Relaxed surfaces of AgLa3GeS7 (P63)

Miller indices refer to the conventional cell with roughly a = 10.5 Å, c = 5.9 Å. A slab's termination, or an adsorbate's site, needn't be the most stable one. Unless it was free, the lattice is the bulk crystal's, which may come from another functional.

A (10-10) slab (2 Ag, 2 Ge, 6 La and 14 S atoms), relaxed in RPBE with the first 10 atoms held:
24
Lattice="5.9741 0 0 0 10.629 0 0 0 24.4442" pbc="T T F"
S 0.221 3.424 10.628
La 3.323 8.465 11.085
S 1.777 0.364 11.19
S 0.221 7.64 11.382
Ag 0.04 5.314 12.222
Ag 3.027 5.314 12.222
S 3.208 2.989 13.062
S 4.764 10.265 13.254
La 0.336 2.163 13.359
S 3.208 7.205 13.816
S 1.647 1.649 7.815
S 1.718 8.589 8.445
Ge 0.873 10.622 9.078
La 0.495 6.062 9.191
S 4.635 10.551 9.311
S 3.329 5.639 9.64
La 3.262 2.475 9.998
La 0.275 8.154 14.446
S 0.342 4.99 14.805
S 1.648 0.078 15.134
La 3.482 4.567 15.253
Ge 3.86 0.007 15.366
S 4.706 2.039 15.999
S 4.634 8.98 16.629

A (10-10) slab (2 Ag, 2 Ge, 6 La and 14 S atoms), relaxed in RPBE with the first 14 atoms held:
24
Lattice="5.9741 0 0 0 10.629 0 0 0 24.4442" pbc="T T F"
S 1.647 1.649 6.565
S 1.718 8.589 7.195
Ge 0.873 10.622 7.828
La 0.495 6.062 7.941
S 4.635 10.551 8.061
S 3.329 5.639 8.39
La 3.262 2.475 8.748
S 0.221 3.424 9.378
La 3.323 8.465 9.835
S 1.777 0.364 9.94
S 0.221 7.64 10.132
Ag 0.04 5.314 10.972
Ag 3.027 5.314 10.972
S 3.208 2.989 11.812
S 4.72 10.291 11.983
La 0.337 2.053 12.156
S 3.193 7.141 12.597
La 0.241 8.107 13.173
S 0.324 4.966 13.566
S 1.628 0.018 13.906
La 3.469 4.537 14.01
Ge 3.845 10.61 14.12
S 4.69 1.995 14.774
S 4.623 8.944 15.361

A (10-10) slab with H added as an adsorbate (2 Ag, 2 Ge, 1 H, 6 La and 14 S atoms, net moment 1 μB), relaxed in RPBE with the first 14 atoms held:
25
Lattice="5.9741 0 0 0 10.629 0 0 0 24.4442" pbc="T T F"
S 1.647 1.649 6.565
S 1.718 8.589 7.195
Ge 0.873 10.622 7.828
La 0.495 6.062 7.941
S 4.635 10.551 8.061
S 3.329 5.639 8.39
La 3.262 2.475 8.748
S 0.221 3.424 9.378
La 3.323 8.465 9.835
S 1.777 0.364 9.94
S 0.221 7.64 10.132
Ag 0.04 5.314 10.972
Ag 3.027 5.314 10.972
S 3.208 2.989 11.812
S 4.677 10.253 12.04
La 0.31 2.062 12.141
S 3.127 7.206 12.56
La 0.168 7.937 13.168
S 0.409 4.826 13.448
S 1.469 10.514 13.96
Ge 3.71 0.042 14.127
La 3.546 4.646 14.094
S 4.599 2.009 14.82
S 4.541 7.073 15.591
H 5.483 6.588 16.441

A (10-10) slab with H added as an adsorbate (2 Ag, 2 Ge, 1 H, 6 La and 14 S atoms, net moment 1 μB), relaxed in RPBE with the first 14 atoms held:
25
Lattice="5.9741 0 0 0 10.629 0 0 0 24.4442" pbc="T T F"
S 1.647 1.649 6.565
S 1.718 8.589 7.195
Ge 0.873 10.622 7.828
La 0.495 6.062 7.941
S 4.635 10.551 8.061
S 3.329 5.639 8.39
La 3.262 2.475 8.748
S 0.221 3.424 9.378
La 3.323 8.465 9.835
S 1.777 0.364 9.94
S 0.221 7.64 10.132
Ag 0.04 5.314 10.972
Ag 3.027 5.314 10.972
S 3.208 2.989 11.812
La 0.245 2.103 12.143
S 4.695 10.278 12.142
S 3.197 7.145 12.592
La 0.202 7.981 13.158
S 0.352 4.978 13.502
S 1.692 10.596 13.886
La 3.507 4.552 14.043
Ge 4.12 10.575 14.441
S 4.923 2.21 14.851
H 1.224 0.15 15.141
S 4.928 8.688 15.521

A (10-10) slab with H added as an adsorbate (2 Ag, 2 Ge, 1 H, 6 La and 14 S atoms, net moment 1 μB), relaxed in RPBE with the first 14 atoms held:
25
Lattice="5.9741 0 0 0 10.629 0 0 0 24.4442" pbc="T T F"
S 1.647 1.649 6.565
S 1.718 8.589 7.195
Ge 0.873 10.622 7.828
La 0.495 6.062 7.941
S 4.635 10.551 8.061
S 3.329 5.639 8.39
La 3.262 2.475 8.748
S 0.221 3.424 9.378
La 3.323 8.465 9.835
S 1.777 0.364 9.94
S 0.221 7.64 10.132
Ag 0.04 5.314 10.972
Ag 3.027 5.314 10.972
S 3.208 2.989 11.812
S 4.699 10.299 12.036
La 0.386 2.113 12.409
S 3.09 7.145 12.604
La 0.167 8.001 13.148
S 0.14 5.03 13.552
S 1.594 10.456 13.914
H 1.668 2.782 14.143
La 3.14 4.418 14.093
Ge 3.808 10.591 14.145
S 4.61 1.941 14.877
S 4.62 8.944 15.422

A (10-10) slab (2 Ag, 2 Ge, 6 La and 14 S atoms), relaxed in RPBE with the first 14 atoms held:
24
Lattice="5.9741 0 0 0 10.629 0 0 0 24.4442" pbc="T T F"
S 1.647 1.649 6.565
S 1.718 8.589 7.195
Ge 0.873 10.622 7.828
La 0.495 6.062 7.941
S 4.635 10.551 8.061
S 3.329 5.639 8.39
La 3.262 2.475 8.748
S 0.221 3.424 9.378
La 3.323 8.465 9.835
S 1.777 0.364 9.94
S 0.221 7.64 10.132
Ag 0.04 5.314 10.972
Ag 3.027 5.314 10.972
S 3.208 2.989 11.812
La 0.341 2.209 12.093
S 4.687 10.372 12.07
S 3.177 7.24 12.504
La 0.137 7.935 13.329
S 0.465 4.903 13.393
Ge 3.455 0.986 13.466
S 1.502 0.237 13.999
La 3.726 5.014 14.346
S 4.63 2.163 14.874
S 4.877 7.113 15.559
